Relaxed surfaces of Fe3Co4Al (P4/mmm)

Miller indices refer to the conventional cell with roughly a = 4.0 Å, c = 5.7 Å. A slab's termination, or an adsorbate's site, needn't be the most stable one. Unless it was free, the lattice is the bulk crystal's, which may come from another functional.

A (100) slab (3 Al, 12 Co and 9 Fe atoms, net moment 43 μB), relaxed in RPBE with the first 12 atoms held:
24
Lattice="4.0701 0 0 0 5.7603 0 0 0 24.3152" pbc="T T F"
Al 2.035 2.88 5.732
Fe 2.035 0 5.839
Co 0 1.426 5.939
Co 0 4.335 5.939
Fe 0 0 7.841
Co 2.035 1.411 7.855
Fe 0 2.88 7.854
Co 2.035 4.349 7.855
Fe 2.035 0 9.89
Co 0 1.412 9.89
Al 2.035 2.88 9.89
Co 0 4.348 9.89
Fe 0 0 11.922
Co 2.035 1.41 11.913
Fe 0 2.88 11.919
Co 2.035 4.351 11.913
Al 2.035 2.88 13.927
Fe 2.035 0 13.979
Co 0 1.406 13.953
Co 0 4.354 13.953
Co 2.035 1.418 15.906
Fe 0 2.88 15.95
Co 2.035 4.342 15.906
Fe 0 0 16.014

A (100) slab with H added as an adsorbate (6 Al, 24 Co, 18 Fe and 1 H atoms, net moment 85.5 μB), relaxed in RPBE with the first 24 atoms held:
49
Lattice="4.0701 5.7603 0 -4.0701 5.7603 0 0 0 24.3152" pbc="T T F"
Al -2.035 2.88 5.732
Al 2.035 2.88 5.732
Fe -2.035 5.76 5.839
Fe 2.035 5.76 5.839
Co 0 1.426 5.939
Co 0 4.335 5.939
Co 0 7.186 5.939
Co 0 10.095 5.939
Fe 0 0 7.841
Fe 0 5.76 7.841
Fe 0 2.88 7.854
Co -2.035 4.349 7.855
Co 2.035 4.349 7.855
Co -2.035 7.171 7.855
Co 2.035 7.171 7.855
Fe 0 8.64 7.854
Co 0 1.412 9.89
Al -2.035 2.88 9.89
Al 2.035 2.88 9.89
Co 0 4.348 9.89
Fe -2.035 5.76 9.89
Fe 2.035 5.76 9.89
Co 0 7.172 9.89
Co 0 10.109 9.89
Fe 0.001 2.88 11.92
Co -2.033 4.351 11.916
Co 2.037 4.353 11.911
Fe -4.067 5.76 11.921
Fe 0.003 5.76 11.921
Co -2.033 7.167 11.911
Co 2.037 7.169 11.916
Fe 0.005 8.64 11.919
Al -2.027 2.88 13.933
Al -2.028 8.64 13.912
Co 0.005 1.405 13.952
Co 0.005 4.355 13.952
Fe -2.028 5.767 13.98
Fe 2.042 5.754 13.98
Co 0.006 7.167 13.955
Co 0.006 10.114 13.955
Co -2.021 4.345 15.899
Co 2.043 4.32 15.91
Co -2.027 7.201 15.91
Co 2.049 7.176 15.899
Fe -0.001 2.88 15.976
Fe -4.066 5.754 16.014
Fe 0.004 5.766 16.014
Fe 0.035 8.64 15.968
H 1.679 2.88 16.837

A (100) slab with H added as an adsorbate (6 Al, 24 Co, 18 Fe and 1 H atoms, net moment 85.4 μB), relaxed in RPBE with the first 24 atoms held:
49
Lattice="4.0701 5.7603 0 -4.0701 5.7603 0 0 0 24.3152" pbc="T T F"
Fe 0 0 5.796
Fe 0 5.76 5.796
Fe 0 2.88 5.859
Co -2.035 4.342 5.9
Co 2.035 4.342 5.9
Co -2.035 7.178 5.9
Co 2.035 7.178 5.9
Fe 0 8.64 5.859
Fe -2.035 5.76 7.828
Fe 2.035 5.76 7.828
Co 0 1.405 7.856
Al -2.035 2.88 7.879
Al 2.035 2.88 7.879
Co 0 4.355 7.856
Co 0 7.166 7.856
Co 0 10.115 7.856
Fe 0 0 9.89
Fe 0 2.88 9.89
Co -2.035 4.348 9.89
Co 2.035 4.348 9.89
Fe 0 5.76 9.89
Co -2.035 7.172 9.89
Co 2.035 7.172 9.89
Fe 0 8.64 9.89
Co 0.001 1.412 11.906
Al -2.034 2.88 11.921
Al 2.036 2.88 11.921
Co 0.001 4.349 11.909
Fe -2.033 5.76 11.926
Fe 2.032 5.76 11.927
Co 0.001 7.172 11.909
Co 0.001 10.109 11.906
Fe 0 0 13.934
Fe 0 2.877 13.953
Co 2.039 4.349 13.955
Co -2.033 4.35 13.954
Fe -0.002 5.76 13.963
Co -2.033 7.17 13.954
Co 2.039 7.172 13.955
Fe 0.001 8.644 13.953
Co 0.008 1.402 15.871
Co 0.008 4.333 15.856
Co 0.008 7.188 15.856
Co 0.008 10.119 15.871
Fe -2.022 5.76 15.995
Fe 2.02 5.76 15.978
Al -2.026 2.883 16.079
Al -2.026 8.638 16.079
H -3.679 5.76 16.862

A (100) slab with H added as an adsorbate (6 Al, 24 Co, 18 Fe and 1 H atoms, net moment 85.6 μB), relaxed in RPBE with the first 24 atoms held:
49
Lattice="4.0701 5.7603 0 -4.0701 5.7603 0 0 0 24.3152" pbc="T T F"
Al -2.035 2.88 5.732
Al 2.035 2.88 5.732
Fe -2.035 5.76 5.839
Fe 2.035 5.76 5.839
Co 0 1.426 5.939
Co 0 4.335 5.939
Co 0 7.186 5.939
Co 0 10.095 5.939
Fe 0 0 7.841
Fe 0 5.76 7.841
Fe 0 2.88 7.854
Co -2.035 4.349 7.855
Co 2.035 4.349 7.855
Co -2.035 7.171 7.855
Co 2.035 7.171 7.855
Fe 0 8.64 7.854
Co 0 1.412 9.89
Al -2.035 2.88 9.89
Al 2.035 2.88 9.89
Co 0 4.348 9.89
Fe -2.035 5.76 9.89
Fe 2.035 5.76 9.89
Co 0 7.172 9.89
Co 0 10.109 9.89
Fe 0 0 11.921
Fe 0 2.881 11.917
Co -2.035 4.351 11.911
Co 2.036 4.352 11.91
Fe -0.001 5.759 11.921
Co -2.03 7.171 11.91
Co 2.034 7.17 11.912
Fe 0 8.642 11.92
Co 0 1.407 13.937
Al 2.036 2.88 13.921
Al 2.032 8.644 13.927
Co 0 4.345 13.956
Fe -2.036 5.763 13.975
Fe 2.03 5.76 13.97
Co 0.005 7.165 13.959
Co 0 10.123 13.958
Co 2.023 4.328 15.888
Co -2.053 4.362 15.897
Co -2.025 7.183 15.898
Co 2.026 7.19 15.916
Fe -0.006 8.652 15.948
Fe -0.007 2.888 15.963
Fe 0.001 5.76 16.009
Fe 4.059 5.769 16.03
H -0.706 1.489 16.958

A (100) slab with N added as an adsorbate (6 Al, 24 Co, 18 Fe and 1 N atoms, net moment 84.4 μB), relaxed in RPBE with the first 24 atoms held:
49
Lattice="4.0701 5.7603 0 -4.0701 5.7603 0 0 0 24.3152" pbc="T T F"
Al -2.035 2.88 5.732
Al 2.035 2.88 5.732
Fe -2.035 5.76 5.839
Fe 2.035 5.76 5.839
Co 0 1.426 5.939
Co 0 4.335 5.939
Co 0 7.186 5.939
Co 0 10.095 5.939
Fe 0 0 7.841
Fe 0 5.76 7.841
Fe 0 2.88 7.854
Co -2.035 4.349 7.855
Co 2.035 4.349 7.855
Co -2.035 7.171 7.855
Co 2.035 7.171 7.855
Fe 0 8.64 7.854
Co 0 1.412 9.89
Al -2.035 2.88 9.89
Al 2.035 2.88 9.89
Co 0 4.348 9.89
Fe -2.035 5.76 9.89
Fe 2.035 5.76 9.89
Co 0 7.172 9.89
Co 0 10.109 9.89
Fe 0 0.002 11.918
Fe 0 2.878 11.92
Co -2.033 4.349 11.918
Co 2.035 4.351 11.912
Fe 0.001 5.759 11.922
Co -2.034 7.166 11.914
Co 2.036 7.175 11.917
Fe 0.002 8.638 11.916
Co -0.002 1.411 13.945
Co -0.002 7.161 13.939
Al -2.026 8.639 13.923
Co -0.007 10.12 13.921
Al -2.043 2.894 13.95
Co 0.004 4.354 13.953
Fe -2.04 5.759 13.984
Fe 2.043 5.761 13.973
Fe 0.006 2.872 15.938
Co 1.987 4.334 15.907
Co -2.017 7.204 15.885
Co 2.049 7.154 15.886
Co -1.977 4.334 15.954
Fe 0.004 5.763 16.003
Fe 0.012 8.597 16
Fe 0.01 0.032 16.052
N 0.543 10.051 16.92

A (100) slab with N added as an adsorbate (6 Al, 24 Co, 18 Fe and 1 N atoms, net moment 85 μB), relaxed in RPBE with the first 24 atoms held:
49
Lattice="4.0701 5.7603 0 -4.0701 5.7603 0 0 0 24.3152" pbc="T T F"
Al -2.035 2.88 5.732
Al 2.035 2.88 5.732
Fe -2.035 5.76 5.839
Fe 2.035 5.76 5.839
Co 0 1.426 5.939
Co 0 4.335 5.939
Co 0 7.186 5.939
Co 0 10.095 5.939
Fe 0 0 7.841
Fe 0 5.76 7.841
Fe 0 2.88 7.854
Co -2.035 4.349 7.855
Co 2.035 4.349 7.855
Co -2.035 7.171 7.855
Co 2.035 7.171 7.855
Fe 0 8.64 7.854
Co 0 1.412 9.89
Al -2.035 2.88 9.89
Al 2.035 2.88 9.89
Co 0 4.348 9.89
Fe -2.035 5.76 9.89
Fe 2.035 5.76 9.89
Co 0 7.172 9.89
Co 0 10.109 9.89
Fe -0.001 0 11.926
Fe -0.005 2.88 11.92
Co 2.034 4.344 11.908
Co -2.036 4.354 11.919
Fe -0.001 5.76 11.926
Co -2.036 7.176 11.908
Co 2.035 7.166 11.919
Fe 0.004 8.64 11.921
Al -2.036 2.88 13.944
Al 2.034 2.88 13.926
Fe 2.034 5.709 13.948
Fe -2.036 5.811 13.948
Co -0.02 1.418 13.972
Co -0.02 4.342 13.972
Co 0.019 7.179 13.972
Co 0.019 10.102 13.972
Co 2.035 4.286 15.902
Co -2.037 4.528 15.933
Co 2.034 6.992 15.933
Co -2.035 7.235 15.902
Fe -0.054 2.88 16.034
Fe -0.001 5.76 15.998
Fe 4.069 5.76 15.998
Fe 0.05 8.64 16.035
N -2.031 2.88 16.584

A (100) slab with N added as an adsorbate (6 Al, 24 Co, 18 Fe and 1 N atoms, net moment 84.5 μB), relaxed in RPBE with the first 24 atoms held:
49
Lattice="4.0701 5.7603 0 -4.0701 5.7603 0 0 0 24.3152" pbc="T T F"
Al -2.035 2.88 5.732
Al 2.035 2.88 5.732
Fe -2.035 5.76 5.839
Fe 2.035 5.76 5.839
Co 0 1.426 5.939
Co 0 4.335 5.939
Co 0 7.186 5.939
Co 0 10.095 5.939
Fe 0 0 7.841
Fe 0 5.76 7.841
Fe 0 2.88 7.854
Co -2.035 4.349 7.855
Co 2.035 4.349 7.855
Co -2.035 7.171 7.855
Co 2.035 7.171 7.855
Fe 0 8.64 7.854
Co 0 1.412 9.89
Al -2.035 2.88 9.89
Al 2.035 2.88 9.89
Co 0 4.348 9.89
Fe -2.035 5.76 9.89
Fe 2.035 5.76 9.89
Co 0 7.172 9.89
Co 0 10.109 9.89
Fe 0 0.002 11.928
Fe 0 2.878 11.924
Co -2.034 4.351 11.916
Co 2.034 4.351 11.916
Fe 0 5.765 11.91
Co -2.03 7.17 11.917
Co 2.03 7.17 11.917
Fe 0 8.642 11.913
Co 0 1.402 13.933
Al -2.026 2.867 13.935
Al 2.026 2.867 13.935
Co 0 4.382 13.928
Co 0 10.084 13.939
Fe -2.046 5.765 13.982
Fe 2.046 5.765 13.982
Co 0 7.165 13.967
Co -2.032 4.327 15.873
Co 2.032 4.327 15.873
Fe 0 3.141 15.98
Fe 0 5.794 16.012
Co -2.163 7.185 15.959
Co 2.163 7.185 15.959
Fe 0 8.596 15.955
Fe 0 11.239 16.071
N 0 1.448 16.589

A (100) slab (6 Al, 24 Co and 18 Fe atoms, net moment 85.7 μB), relaxed in RPBE with the first 24 atoms held:
48
Lattice="4.0701 5.7603 0 -4.0701 5.7603 0 0 0 24.3152" pbc="T T F"
Al -2.035 2.88 5.732
Al 2.035 2.88 5.732
Fe -2.035 5.76 5.839
Fe 2.035 5.76 5.839
Co 0 1.426 5.939
Co 0 4.335 5.939
Co 0 7.186 5.939
Co 0 10.095 5.939
Fe 0 0 7.841
Fe 0 5.76 7.841
Fe 0 2.88 7.854
Co -2.035 4.349 7.855
Co 2.035 4.349 7.855
Co -2.035 7.171 7.855
Co 2.035 7.171 7.855
Fe 0 8.64 7.854
Co 0 1.412 9.89
Al -2.035 2.88 9.89
Al 2.035 2.88 9.89
Co 0 4.348 9.89
Fe -2.035 5.76 9.89
Fe 2.035 5.76 9.89
Co 0 7.172 9.89
Co 0 10.109 9.89
Fe 0 0 11.921
Fe 0 2.88 11.916
Co -2.035 4.351 11.91
Co 2.035 4.351 11.91
Fe 0 5.76 11.921
Co -2.035 7.169 11.91
Co 2.035 7.169 11.91
Fe 0 8.64 11.916
Co 0 1.407 13.949
Al -2.035 2.88 13.921
Al 2.035 2.88 13.92
Co 0 4.354 13.949
Co 0 7.167 13.949
Co 0 10.114 13.949
Fe -2.035 5.761 13.978
Fe 2.035 5.759 13.978
Co -2.035 4.343 15.902
Co 2.035 4.339 15.901
Co -2.035 7.181 15.901
Co 2.035 7.177 15.902
Fe 0 0 16.008
Fe -0.001 2.88 15.953
Fe 0 5.76 16.008
Fe 0.001 8.64 15.953
